Relaxed point defects in Al2BeSiN4 (Pmn21)

Each is one defect in a periodic cell, named by the atoms that it adds and removes. Nearby atoms may have rearranged, and its site needn't be the most stable one. Unless it was free, the lattice is the bulk crystal's, which may come from another functional.

Si in place of one N atom (Al32Be16N63Si17, charge +1, atomic moments summing to 1.1 μB), loosely relaxed in r2SCAN:
128
Lattice="-5.999 0 9.6468 5.999 0 9.6468 -5.999 10.3764 0" pbc="T T T"
N -3.001 4.372 1.765
N -6.075 9.523 1.8
N -1.572 1.654 1.898
N -4.543 6.867 1.888
Al -1.497 3.477 2.401
Be -3.013 6.014 2.427
Al -4.524 8.681 2.407
Si -0.204 0.738 2.475
N -3.019 0.77 4.237
N -0.059 0.776 4.216
N -6.006 6.008 4.164
N -3.003 5.966 4.196
N -4.457 3.507 4.33
N -1.534 3.51 4.293
N -7.56 8.686 4.302
N -4.465 8.706 4.296
Al -1.526 1.708 4.838
Al 1.481 1.69 4.782
Si -2.984 4.352 4.817
Al -4.502 6.89 4.809
Al -1.509 6.887 4.821
Si -3.003 9.51 4.843
Be -0.022 4.371 4.868
Be -6.023 9.53 4.871
N -6.041 4.442 6.59
N -2.976 4.392 6.559
N -0.005 4.414 6.629
N -9.004 9.544 6.576
N -6.008 9.595 6.631
N -3.007 9.552 6.583
N -1.455 1.679 6.714
N 1.456 1.672 6.685
N -7.475 6.869 6.712
N -4.55 6.864 6.701
N -1.461 6.862 6.707
N -4.572 1.701 6.813
Al -4.517 3.595 7.14
Be -2.885 0.762 7.213
Si 0.01 0.842 7.243
Be 2.973 0.82 7.249
Al -1.498 3.49 7.241
Al 1.492 3.48 7.23
Be -2.995 6.03 7.248
Si -6.016 6.053 7.238
Al -7.499 8.667 7.236
Al -4.51 8.671 7.234
Al -1.511 8.661 7.232
Si -0.004 6.034 7.25
N -2.922 0.727 8.951
N 0.013 0.815 8.991
N 2.995 0.763 9.021
Al -4.461 1.729 8.991
N -4.46 3.588 9.027
N -9.005 5.955 9.034
N -6.008 6.01 8.983
N -3 5.982 9.01
N -0.002 6.001 8.997
N -7.536 3.504 9.136
N -1.552 3.504 9.134
N 1.541 3.505 9.126
N -10.46 8.703 9.128
N -7.536 8.688 9.126
N -4.467 8.7 9.123
N -1.551 8.693 9.117
Al -1.483 1.694 9.649
Al 1.512 1.696 9.644
Al 4.486 1.687 9.648
Be -6.003 4.374 9.645
Si -2.999 4.368 9.632
Al -7.51 6.881 9.633
Al -4.503 6.891 9.632
Al -1.505 6.887 9.638
Al 1.499 6.885 9.646
Si -8.99 9.515 9.64
Si 2.995 4.338 9.663
Be 0.008 4.362 9.676
Si -3.007 9.523 9.655
Be -0.026 9.533 9.672
Be -5.992 9.55 9.667
Si -4.381 1.634 11.398
N 0.012 4.41 11.45
N -6.024 4.453 11.426
N -2.955 4.464 11.379
N -3.017 9.549 11.408
N -8.985 9.561 11.4
N -1.359 1.673 11.544
N 1.494 1.673 11.542
N -1.465 6.846 11.529
N -7.481 6.873 11.525
N -4.556 6.862 11.53
N -5.995 9.604 11.457
Al -1.498 3.496 12.042
Si 0.071 0.843 12.087
Be 2.958 0.828 12.084
Al 1.504 3.482 12.069
Al -4.471 3.804 12.146
Si 0 6.033 12.064
Si -6.035 6.07 12.062
Be -2.963 6.055 12.071
Al -1.549 8.62 12.062
Al -7.484 8.657 12.05
Al -4.508 8.664 12.052
Be -2.623 0.698 12.18
N 0.016 0.818 13.842
N -6.007 6.007 13.809
N -2.974 0.76 13.863
N -1.553 3.516 13.935
N -3.008 5.96 13.856
N -7.544 8.696 13.938
N -4.469 8.693 13.943
N -4.466 3.539 13.987
Al -1.496 1.718 14.461
Al 1.505 1.7 14.512
Si -2.986 4.352 14.509
Be -0.02 4.381 14.477
Al -4.505 6.886 14.472
Al -1.509 6.883 14.472
Be -6.002 9.537 14.485
Si -3.012 9.517 14.478
N -3.001 4.374 16.245
N -6.014 9.588 16.246
N -1.494 1.686 16.337
N -4.547 6.862 16.362
Si -0.089 0.815 16.854
Al -1.505 3.491 16.893
Be -3.009 6.012 16.913
Al -4.513 8.671 16.879
N -0.047 0.779 18.596

Si in place of one N atom (Al32Be16N63Si17, charge +3), loosely relaxed in r2SCAN:
128
Lattice="-5.999 0 9.6468 5.999 0 9.6468 -5.999 10.3764 0" pbc="T T T"
N -2.973 4.37 1.759
N -6.121 9.477 1.789
N -1.44 1.649 1.909
N -4.531 6.866 1.871
Al -1.482 3.473 2.415
Be -3.014 5.998 2.422
Al -4.592 8.64 2.407
Si -0.178 0.649 2.538
N -3.042 0.775 4.242
N -6.021 6.014 4.158
N -3.019 5.972 4.187
N -0.094 0.772 4.272
N -4.469 3.515 4.323
N -1.552 3.511 4.3
N -7.588 8.684 4.312
N -4.512 8.701 4.28
Si -3.001 4.36 4.822
Be -0.044 4.376 4.837
Al -4.521 6.878 4.816
Al -1.525 6.89 4.8
Si -3.066 9.485 4.809
Al -1.565 1.718 4.86
Al 1.404 1.724 4.859
Be -6.074 9.516 4.901
N -3.032 9.587 6.534
N -6.047 4.447 6.594
N -2.992 4.402 6.565
N -0.008 4.426 6.601
N -9.025 9.568 6.6
N -6.032 9.598 6.649
N -1.475 1.689 6.737
N 1.446 1.681 6.71
N -7.49 6.876 6.723
N -4.561 6.878 6.702
N -1.473 6.883 6.681
N -4.579 1.712 6.822
Be -2.926 0.802 7.214
Al -1.5 3.513 7.229
Al 1.48 3.507 7.24
Al -4.526 3.607 7.164
Be -3.005 6.042 7.24
Si -0.016 6.047 7.231
Si -6.026 6.06 7.239
Al -7.524 8.671 7.247
Al -4.527 8.681 7.234
Al -1.534 8.676 7.212
Si -0.012 0.845 7.254
Be 2.971 0.835 7.256
N -6.025 0.796 8.985
N -2.952 0.792 9.018
N 0.02 0.821 8.997
N 3.012 0.77 9.019
Al -4.476 1.76 9.018
N -9.012 5.954 9.019
N -6.011 6.011 8.983
N -3.006 5.984 9.002
N -0.011 6.013 8.978
N -7.538 3.503 9.123
N -1.536 3.527 9.119
N 1.541 3.517 9.122
N -4.46 3.576 9.081
N -10.473 8.722 9.142
N -4.479 8.713 9.124
N -1.567 8.702 9.097
N -7.569 8.712 9.174
Al -1.453 1.735 9.631
Al 1.533 1.712 9.62
Be -6.016 4.375 9.645
Si -2.979 4.378 9.627
Al -7.52 6.871 9.614
Al -4.506 6.894 9.624
Al -1.511 6.892 9.624
Al 1.494 6.881 9.623
Si -9.023 9.558 9.601
Al 4.497 1.698 9.662
Si 3 4.341 9.657
Be 0.016 4.38 9.662
Si -3.015 9.53 9.655
Be -0.061 9.523 9.664
Be -5.99 9.571 9.66
N -5.987 4.397 11.422
N -2.945 4.425 11.369
N 0.04 4.423 11.435
N -3.033 9.554 11.41
N -9.083 9.768 11.418
N -1.247 1.714 11.519
N 1.586 1.689 11.527
N -7.476 6.844 11.507
N -1.478 6.828 11.517
N -4.556 6.86 11.521
N -6.018 9.631 11.465
Si -4 1.102 11.868
Al -1.459 3.526 12.034
Al -4.43 3.631 12.024
Al -7.466 8.6 12.013
Be 3.007 0.818 12.094
Si 0.188 0.88 12.064
Al 1.529 3.504 12.063
Si -6.003 6.028 12.054
Be -2.987 6.03 12.068
Si -0.004 6.036 12.058
Al -1.594 8.587 12.071
Al -4.517 8.654 12.059
Be -2.07 0.539 12.296
N -3.061 0.802 13.691
N -0.014 0.833 13.816
N -6.022 6.009 13.797
N -3.027 5.96 13.843
N -4.475 3.489 13.902
N -1.559 3.534 13.917
N -7.591 8.734 13.883
N -4.495 8.703 13.95
Al 1.489 1.722 14.521
Al -1.498 1.776 14.463
Si -3.012 4.35 14.469
Be -0.019 4.393 14.477
Al -4.519 6.885 14.466
Al -1.53 6.876 14.478
Si -3.033 9.523 14.492
Be -6.001 9.553 14.482
N -3.025 4.37 16.208
N -6.032 9.604 16.244
N -1.506 1.683 16.325
N -4.555 6.874 16.356
Si -0.088 0.824 16.867
Al -1.526 3.507 16.879
Be -3.025 6.016 16.896
Al -4.534 8.675 16.875

Si in place of one N atom (Al32Be16N63Si17, charge +5), loosely relaxed in r2SCAN:
128
Lattice="-5.999 0 9.6468 5.999 0 9.6468 -5.999 10.3764 0" pbc="T T T"
N -3.021 4.377 1.748
N -6.031 9.604 1.771
N -1.46 1.703 1.869
N -4.556 6.871 1.857
Al -1.518 3.523 2.397
Be -3.037 6.001 2.407
Al -4.571 8.636 2.384
Si -0.241 0.726 2.495
N -6.029 6.017 4.141
N -3.035 0.79 4.214
N -0.001 0.833 4.168
N -3.032 5.982 4.176
N -4.492 3.515 4.302
N -1.562 3.53 4.281
N -7.555 8.718 4.281
N -4.548 8.695 4.271
Al -1.539 1.745 4.829
Al 1.47 1.743 4.839
Si -3.019 4.365 4.812
Be -0.057 4.389 4.836
Al -4.541 6.861 4.816
Al -1.527 6.87 4.792
Si -3.159 9.433 4.892
Be -6.059 9.509 4.866
N -6.049 4.446 6.584
N -3.014 4.402 6.552
N -0.017 4.433 6.582
N -9.018 9.57 6.581
N -6.026 9.61 6.616
N -3.046 9.562 6.578
N -1.473 1.689 6.708
N 1.453 1.68 6.692
N -7.491 6.882 6.703
N -4.568 6.88 6.697
N -1.482 6.893 6.667
N -4.586 1.699 6.778
Be -2.946 0.803 7.192
Si -0.011 0.85 7.231
Al -1.513 3.526 7.198
Al 1.472 3.517 7.217
Al -4.537 3.588 7.163
Be -3.023 6.042 7.233
Si -6.032 6.059 7.228
Si -0.024 6.051 7.217
Al -7.516 8.673 7.229
Al -1.531 8.666 7.241
Be 2.952 0.845 7.271
Al -4.553 8.667 7.262
N -6.045 0.8 8.976
N -2.982 0.772 9.022
N -0.006 0.823 8.984
N 2.983 0.784 9.022
N -9.031 5.958 9.002
N -6.018 6.003 8.971
N -3.024 5.984 8.999
N -0.03 6.014 8.961
Al -4.499 1.737 9.078
N -7.557 3.525 9.129
N -4.483 3.549 9.088
N -1.56 3.538 9.091
N 1.518 3.524 9.101
N -10.494 8.711 9.119
N -4.497 8.718 9.14
N -1.57 8.715 9.118
N -7.57 8.701 9.151
Al -1.493 1.748 9.533
Al 1.499 1.728 9.599
Al 4.472 1.72 9.617
Be -6.032 4.377 9.643
Si -3.01 4.374 9.61
Be -0.006 4.387 9.633
Si 2.97 4.351 9.647
Al -7.531 6.852 9.59
Al -4.522 6.891 9.623
Al -1.526 6.891 9.616
Al 1.473 6.875 9.608
Si -9.04 9.52 9.58
Be -0.045 9.546 9.634
Be -6.015 9.563 9.633
Si -3.029 9.543 9.651
N -6.006 4.403 11.417
N -3.007 4.395 11.359
N -0.003 4.431 11.41
N -9.059 9.622 11.383
N -3.036 9.586 11.407
N -1.506 1.693 11.495
N 1.445 1.703 11.515
N -7.491 6.821 11.491
N -4.568 6.875 11.517
N -1.484 6.865 11.508
N -6.054 9.628 11.466
Si -3.098 0.944 11.929
Al -7.529 8.589 11.878
Si 0.036 0.883 11.978
Al 1.482 3.524 12.049
Al -1.501 3.578 12.017
Si -6.012 6.037 12.044
Si -0.022 6.048 12.044
Al -1.563 8.642 12.036
Al -4.526 8.67 12.039
Be 2.924 0.814 12.088
Al -4.489 3.62 12.057
Be -3.02 6.054 12.062
Be -7.405 10.29 13.571
N -2.907 0.737 13.791
N -0.097 0.827 13.799
N -6.023 6.019 13.787
N -3.027 5.986 13.826
N -4.447 3.497 13.905
N -1.558 3.583 13.895
N -7.628 8.75 13.858
N -4.463 8.71 13.944
Al 1.495 1.731 14.493
Si -3.017 4.39 14.466
Be -0.02 4.417 14.471
Al -4.517 6.881 14.458
Al -1.525 6.896 14.457
Si -2.997 9.535 14.479
Al -1.495 1.918 14.563
Be -5.788 9.48 14.612
N -3.025 4.381 16.199
N -4.562 6.877 16.339
N -6.021 9.602 16.257
N -1.505 1.706 16.371
Si -0.078 0.837 16.874
Al -1.53 3.547 16.907
Be -3.032 6.026 16.884
Al -4.513 8.66 16.879

Si in place of one N atom (Al32Be16N63Si17, charge -1), loosely relaxed in r2SCAN:
128
Lattice="-5.999 0 9.6468 5.999 0 9.6468 -5.999 10.3764 0" pbc="T T T"
N -2.99 4.374 1.754
N -6.062 9.522 1.792
N -1.57 1.644 1.892
N -4.535 6.87 1.891
Al -1.465 3.469 2.379
Be -2.995 6.021 2.42
Al -4.498 8.712 2.399
Si -0.142 0.764 2.466
N -3.006 0.769 4.215
N -0.071 0.755 4.234
N -5.993 6.01 4.161
N -2.986 5.968 4.192
N -4.443 3.513 4.299
N -1.519 3.513 4.28
N -7.547 8.686 4.296
N -4.437 8.705 4.298
Al 1.511 1.706 4.639
Al -1.513 1.706 4.828
Si -2.971 4.348 4.803
Al -4.486 6.894 4.797
Al -1.493 6.888 4.824
Be 0.005 4.385 4.878
Be -6.007 9.545 4.869
Si -2.973 9.512 4.858
N -2.969 4.389 6.545
N 1.472 1.673 6.641
N -6.012 4.437 6.582
N -0.004 4.423 6.642
N -8.992 9.546 6.561
N -2.989 9.537 6.597
N -5.992 9.597 6.628
N -4.547 1.691 6.725
N -1.449 1.689 6.704
N -7.452 6.875 6.708
N -4.535 6.864 6.692
N -1.446 6.865 6.711
Al -4.496 3.545 7.144
Be -2.929 0.791 7.215
Be 2.991 0.828 7.223
Si 0.026 0.858 7.214
Al -1.496 3.49 7.243
Al 1.51 3.474 7.189
Si -5.996 6.047 7.233
Be -2.987 6.023 7.245
Al -7.487 8.682 7.23
Al -4.498 8.671 7.23
Al -1.486 8.671 7.235
Si 0.008 6.037 7.256
N -2.932 0.726 8.917
N 0.021 0.827 8.972
N 3.008 0.769 9.009
N -4.456 3.6 8.996
N -8.99 5.964 9.037
N -5.995 6.02 8.976
N -2.99 5.987 9.007
N 0.01 6.009 9.002
N -7.521 3.506 9.132
N -1.554 3.51 9.136
N 1.553 3.51 9.104
N -10.444 8.702 9.122
N -7.518 8.692 9.11
N -4.454 8.703 9.116
N -1.538 8.694 9.115
Al -4.473 1.73 9.306
Al -1.504 1.684 9.643
Al 1.521 1.701 9.627
Al 4.515 1.683 9.649
Si -3.015 4.366 9.64
Al -7.494 6.894 9.637
Al -4.491 6.895 9.633
Al -1.497 6.891 9.641
Si -8.975 9.53 9.644
Si -2.993 9.53 9.645
Si 3.01 4.338 9.653
Be -5.976 4.378 9.652
Be 0.005 4.359 9.67
Al 1.513 6.894 9.651
Be -5.986 9.558 9.654
Be -0.001 9.552 9.674
N 0.005 4.409 11.444
N -6.031 4.503 11.42
N -2.968 4.493 11.386
N -8.936 9.494 11.388
N -3.004 9.549 11.396
N -5.977 9.607 11.443
Si -4.339 1.69 11.531
N -1.348 1.668 11.531
N 1.504 1.674 11.525
N -7.465 6.884 11.526
N -4.545 6.885 11.528
N -1.454 6.855 11.53
Al -1.529 3.482 12.03
Al 1.509 3.484 12.045
Al -4.494 8.677 12.045
Si 0.068 0.849 12.068
Be 2.981 0.832 12.068
Si 0.007 6.034 12.059
Si -6.022 6.085 12.062
Be -2.957 6.056 12.069
Al -1.526 8.637 12.057
Al -7.463 8.661 12.057
Be -2.71 0.692 12.178
Al -4.505 3.766 12.161
N 0.032 0.817 13.819
N -5.994 6.025 13.812
N -2.908 0.732 13.918
N -1.551 3.523 13.932
N -2.984 5.981 13.863
N -7.517 8.687 13.948
N -4.454 8.699 13.934
N -4.47 3.617 14.051
Al -1.472 1.717 14.463
Al 1.518 1.703 14.473
Si -2.981 4.372 14.519
Be -0.01 4.379 14.468
Al -4.489 6.896 14.468
Al -1.491 6.894 14.469
Be -5.988 9.544 14.482
Si -2.996 9.523 14.468
N -5.993 9.593 16.237
N -1.456 1.695 16.337
N -2.968 4.392 16.261
N -4.535 6.867 16.362
Si -0.029 0.835 16.849
Al -1.478 3.491 16.892
Be -2.987 6.018 16.918
Al -4.495 8.681 16.878
N -0.032 0.779 18.568

Si in place of one N atom (Al32Be16N63Si17, charge -3), loosely relaxed in r2SCAN:
128
Lattice="-5.999 0 9.6468 5.999 0 9.6468 -5.999 10.3764 0" pbc="T T T"
N -2.993 4.372 1.752
N -6.057 9.526 1.798
N -1.572 1.641 1.894
N -4.536 6.864 1.894
Al -1.465 3.467 2.374
Be -2.999 6.018 2.419
Al -4.497 8.708 2.402
Si -0.144 0.763 2.497
N -3.01 0.765 4.201
N -5.995 6.014 4.156
N -2.987 5.965 4.188
N -0.097 0.734 4.268
N -4.447 3.513 4.274
N -1.523 3.512 4.271
N -7.548 8.684 4.286
N -4.437 8.7 4.304
Al 1.498 1.703 4.617
Al -1.526 1.704 4.83
Si -2.979 4.341 4.794
Al -4.486 6.888 4.804
Al -1.497 6.885 4.831
Be 0.032 4.405 4.865
Be -6.022 9.546 4.892
Si -2.974 9.504 4.873
N -2.972 4.379 6.526
N -6.026 4.453 6.55
N -8.989 9.54 6.546
N 0.034 4.461 6.582
N -2.991 9.529 6.611
N -5.995 9.6 6.647
N -4.542 1.696 6.683
N -1.458 1.697 6.687
N 1.459 1.675 6.651
N -7.451 6.883 6.707
N -4.539 6.864 6.692
N -1.437 6.867 6.711
Al -4.514 3.548 7.13
Be -2.936 0.796 7.212
Be 2.984 0.831 7.234
Al -1.452 3.519 7.188
Al 1.51 3.48 7.185
Si -5.996 6.049 7.234
Al -7.489 8.686 7.242
Al -4.503 8.664 7.25
Si 0.001 0.871 7.251
Be -2.981 5.974 7.306
Si 0.024 6.051 7.251
Al -1.481 8.668 7.251
N -2.943 0.674 8.875
N -5.989 0.799 8.933
N -4.596 3.646 8.937
N -0.039 0.845 8.998
N 3.005 0.767 9.019
N -1.318 3.616 8.993
N -2.984 5.885 9.025
N -8.983 5.967 9.039
N -6.006 6.036 8.971
N 0.041 6.044 8.988
N -7.529 3.507 9.131
N 1.583 3.513 9.095
N -10.443 8.698 9.13
N -7.521 8.684 9.117
N -4.448 8.678 9.127
N -1.54 8.678 9.125
Al -4.367 1.822 9.368
Al 1.483 1.699 9.614
Al 4.538 1.681 9.646
Si 3.016 4.337 9.65
Be -5.98 4.378 9.622
Be 0.036 4.375 9.611
Al -4.45 6.827 9.625
Al -1.525 6.829 9.626
Al -7.488 6.899 9.64
Si -8.975 9.536 9.643
Si -2.994 9.519 9.643
Al -1.694 1.865 9.69
Si -2.976 4.022 9.718
Al 1.521 6.903 9.655
Be -6.014 9.586 9.654
Be 0.021 9.571 9.677
N -0.011 4.403 11.437
N -6.045 4.514 11.424
N -8.935 9.48 11.394
N -3.002 9.547 11.396
N -5.976 9.595 11.445
N 1.497 1.669 11.519
N -2.989 4.551 11.458
N -7.472 6.882 11.528
N -4.552 6.89 11.527
N -1.449 6.858 11.526
N -1.344 1.637 11.581
Si -4.332 1.687 11.57
Al -1.585 3.457 12.003
Al 1.491 3.483 12.024
Al -1.521 8.633 12.042
Al -4.495 8.673 12.031
Si 0.067 0.834 12.07
Be 2.978 0.831 12.057
Si -0.002 6.022 12.051
Si -6.021 6.092 12.059
Be -2.964 6.069 12.076
Al -7.46 8.659 12.063
Be -2.695 0.686 12.192
Al -4.508 3.793 12.165
N 0.038 0.805 13.827
N -5.993 6.04 13.809
N -2.909 0.722 13.945
N -1.554 3.519 13.934
N -2.982 5.995 13.881
N -4.455 8.701 13.925
N -7.518 8.683 13.955
N -4.471 3.625 14.056
Al -1.467 1.714 14.464
Al 1.518 1.704 14.456
Si -2.979 4.375 14.515
Be -0.03 4.381 14.454
Al -4.485 6.905 14.468
Al -1.489 6.899 14.471
Be -5.982 9.549 14.492
Si -2.997 9.521 14.459
N -5.99 9.599 16.248
N -1.446 1.695 16.345
N -2.963 4.395 16.261
N -4.522 6.887 16.356
Si -0.002 0.849 16.869
Al -1.47 3.493 16.89
Be -2.983 6.023 16.915
Al -4.49 8.694 16.889

Si in place of one N atom (Al32Be16N63Si17, charge +2, atomic moments summing to 0.5 μB), loosely relaxed in r2SCAN:
128
Lattice="-5.999 0 9.6468 5.999 0 9.6468 -5.999 10.3764 0" pbc="T T T"
N -2.986 4.379 1.764
N -6.132 9.475 1.799
N -1.52 1.652 1.895
N -4.532 6.89 1.882
Al -1.493 3.474 2.403
Be -3.012 6.016 2.431
Al -4.589 8.676 2.432
Si -0.214 0.683 2.483
N -3.015 0.771 4.241
N -0.05 0.775 4.213
N -6.006 6.019 4.164
N -3.009 5.97 4.194
N -4.456 3.511 4.329
N -1.537 3.51 4.291
N -7.571 8.68 4.311
N -4.47 8.715 4.303
Al -1.522 1.711 4.836
Al 1.485 1.686 4.804
Si -2.985 4.356 4.817
Be -0.022 4.365 4.847
Al -4.504 6.89 4.822
Al -1.511 6.887 4.806
Be -6.037 9.526 4.883
Si -3.01 9.515 4.855
N -2.977 4.397 6.559
N 0 4.416 6.612
N -6.044 4.45 6.594
N -9.014 9.555 6.584
N -6.02 9.595 6.644
N -3.016 9.555 6.587
N -1.453 1.684 6.71
N 1.454 1.67 6.695
N -7.482 6.876 6.726
N -4.555 6.869 6.71
N -1.463 6.866 6.694
N -4.577 1.707 6.82
Al -4.52 3.609 7.14
Be -2.884 0.783 7.189
Si 0.007 0.845 7.248
Al -1.492 3.499 7.229
Al 1.49 3.484 7.231
Be -2.994 6.033 7.247
Si -0.007 6.036 7.239
Si -6.022 6.058 7.246
Al -7.513 8.672 7.247
Al -4.519 8.673 7.244
Al -1.522 8.658 7.234
Be 2.971 0.823 7.259
N -2.912 0.768 8.938
N 0.019 0.82 8.996
N 2.998 0.763 9.027
Al -4.473 1.74 8.952
N -4.463 3.578 9.042
N -9.011 5.958 9.031
N -6.014 6.01 8.992
N -3.005 5.974 9.011
N -0.004 6.008 8.988
N -7.537 3.507 9.133
N -1.54 3.517 9.121
N 1.543 3.51 9.124
N -10.476 8.718 9.126
N -4.483 8.702 9.133
N -1.567 8.687 9.116
N -7.569 8.706 9.173
Al -1.459 1.723 9.643
Al 1.522 1.704 9.643
Al 4.488 1.692 9.644
Be -6.005 4.366 9.645
Si -2.992 4.36 9.628
Al -7.518 6.877 9.635
Al -4.505 6.886 9.633
Al -1.51 6.879 9.636
Al 1.496 6.889 9.635
Si -9.025 9.558 9.584
Si 2.996 4.342 9.662
Be 0.017 4.373 9.667
Si -3.019 9.523 9.66
Be -0.063 9.519 9.664
Be -5.99 9.568 9.673
Si -4.23 1.22 11.333
N -5.985 4.396 11.43
N -2.956 4.411 11.375
N 0.036 4.427 11.443
N -3.039 9.547 11.413
N -9.148 9.824 11.391
N -1.303 1.712 11.544
N 1.53 1.68 11.544
N -1.48 6.82 11.527
N -7.48 6.881 11.526
N -4.554 6.854 11.528
N -6.015 9.626 11.46
Al -1.462 3.526 12.049
Al -7.492 8.678 12.04
Be 2.972 0.82 12.089
Si 0.115 0.864 12.093
Al 1.52 3.494 12.07
Al -4.432 3.632 12.084
Si -6.011 6.038 12.062
Be -2.987 6.021 12.074
Si 0.004 6.042 12.065
Al -1.597 8.584 12.074
Al -4.528 8.655 12.054
Be -2.435 0.792 12.313
N 0.022 0.83 13.845
N -6.011 5.998 13.805
N -2.949 0.781 13.889
N -4.458 3.498 13.938
N -1.54 3.527 13.936
N -3.012 5.953 13.853
N -7.567 8.709 13.912
N -4.48 8.695 13.946
Al -1.471 1.748 14.502
Al 1.514 1.712 14.518
Si -2.997 4.343 14.49
Be -0.018 4.392 14.48
Al -4.508 6.88 14.465
Al -1.518 6.876 14.482
Be -6.001 9.545 14.481
Si -3.019 9.516 14.482
N -3.012 4.373 16.229
N -6.029 9.589 16.239
N -1.495 1.694 16.359
N -4.549 6.866 16.357
Si -0.095 0.811 16.856
Al -1.514 3.507 16.893
Be -3.019 6.015 16.907
Al -4.527 8.671 16.864
N -0.049 0.775 18.598

Si in place of one N atom (Al32Be16N63Si17, charge +4, atomic moments summing to 0.5 μB), loosely relaxed in r2SCAN:
128
Lattice="-5.999 0 9.6468 5.999 0 9.6468 -5.999 10.3764 0" pbc="T T T"
N -3.035 4.4 1.739
N -6.039 9.639 1.764
N -1.591 1.696 1.867
N -4.561 6.894 1.86
Si -0.181 0.862 2.389
Al -1.546 3.511 2.387
Be -3.041 6.011 2.408
Al -4.582 8.677 2.375
N 0.002 0.845 4.125
N -6.03 6.015 4.144
N -3.03 0.781 4.204
N -3.033 5.981 4.182
N -4.496 3.519 4.279
N -1.571 3.53 4.28
N -7.555 8.718 4.283
N -4.543 8.701 4.265
Al -1.53 1.732 4.807
Al 1.468 1.732 4.819
Si -3.03 4.358 4.816
Be -0.056 4.379 4.823
Al -4.542 6.869 4.808
Al -1.526 6.869 4.792
Be -6.062 9.541 4.832
Si -3.151 9.432 4.884
N -6.031 4.427 6.598
N -3.033 4.388 6.561
N -0.02 4.431 6.579
N -9.02 9.575 6.587
N -6.025 9.611 6.601
N -3.042 9.557 6.571
N -4.577 1.686 6.704
N -1.479 1.688 6.703
N 1.452 1.676 6.678
N -7.486 6.877 6.7
N -4.568 6.878 6.692
N -1.482 6.892 6.668
Be -3.018 0.841 7.205
Si -0.017 0.849 7.219
Al -4.534 3.517 7.208
Al -1.519 3.521 7.192
Al 1.471 3.511 7.206
Si -6.025 6.047 7.226
Be -3.033 6.03 7.233
Si -0.025 6.05 7.217
Al -7.516 8.677 7.219
Al -1.524 8.673 7.239
Be 2.96 0.84 7.261
Al -4.553 8.667 7.252
N -6.047 0.817 8.993
N -0.01 0.819 8.972
N 2.967 0.772 9.002
N -9.037 5.964 8.997
N -6.02 6 8.972
N -3.029 5.974 9.003
N -0.034 6.019 8.961
N -3.028 0.8 9.052
N -7.57 3.527 9.125
N -4.491 3.519 9.13
N -1.562 3.539 9.089
N 1.512 3.523 9.094
N -10.489 8.714 9.125
N -7.571 8.708 9.144
N -4.503 8.71 9.129
N -1.575 8.712 9.113
Al -4.552 1.722 9.518
Al -1.497 1.746 9.522
Al 1.494 1.725 9.594
Al 4.438 1.719 9.617
Si -3.016 4.364 9.623
Be -0.015 4.39 9.63
Si 2.962 4.357 9.641
Al -7.533 6.856 9.585
Al -4.525 6.887 9.624
Al -1.533 6.894 9.62
Al 1.469 6.883 9.613
Si -9.038 9.535 9.583
Si -3.035 9.538 9.647
Be -6.012 9.56 9.628
Be -0.056 9.554 9.646
Be -6.041 4.375 9.655
N -6.024 4.397 11.423
N -3.02 4.379 11.37
N -0.008 4.445 11.405
N -9.041 9.636 11.389
N -3.043 9.575 11.397
N -1.419 1.695 11.485
N 1.463 1.705 11.507
N -7.49 6.821 11.487
N -4.569 6.865 11.518
N -1.485 6.879 11.512
N -6.039 9.616 11.464
Si -3.001 0.977 11.928
Al -7.524 8.588 11.881
Si 0.072 0.871 11.974
Al -4.515 3.522 12.021
Al 1.478 3.527 12.032
Al -1.498 3.571 12.015
Si -6.013 6.023 12.044
Si -0.024 6.06 12.044
Al -4.515 8.659 12.044
Al -1.546 8.679 12.033
Be 2.953 0.827 12.068
Be -3.031 6.041 12.064
Be -7.386 10.28 13.574
N -2.877 0.733 13.799
N -0.078 0.809 13.795
N -6.024 6.016 13.788
N -3.027 5.981 13.826
N -4.449 3.487 13.891
N -1.553 3.572 13.895
N -7.624 8.74 13.858
N -4.457 8.706 13.948
Al 1.507 1.732 14.466
Si -3.02 4.377 14.452
Be -0.008 4.408 14.474
Al -4.517 6.879 14.458
Al -1.527 6.898 14.452
Si -2.992 9.541 14.482
Al -1.473 1.906 14.572
Be -5.763 9.505 14.626
N -3.025 4.376 16.191
N -4.562 6.876 16.34
N -6.012 9.611 16.273
N -1.485 1.703 16.38
Si -0.027 0.859 16.896
Al -1.528 3.542 16.905
Be -3.032 6.024 16.879
Al -4.51 8.663 16.885
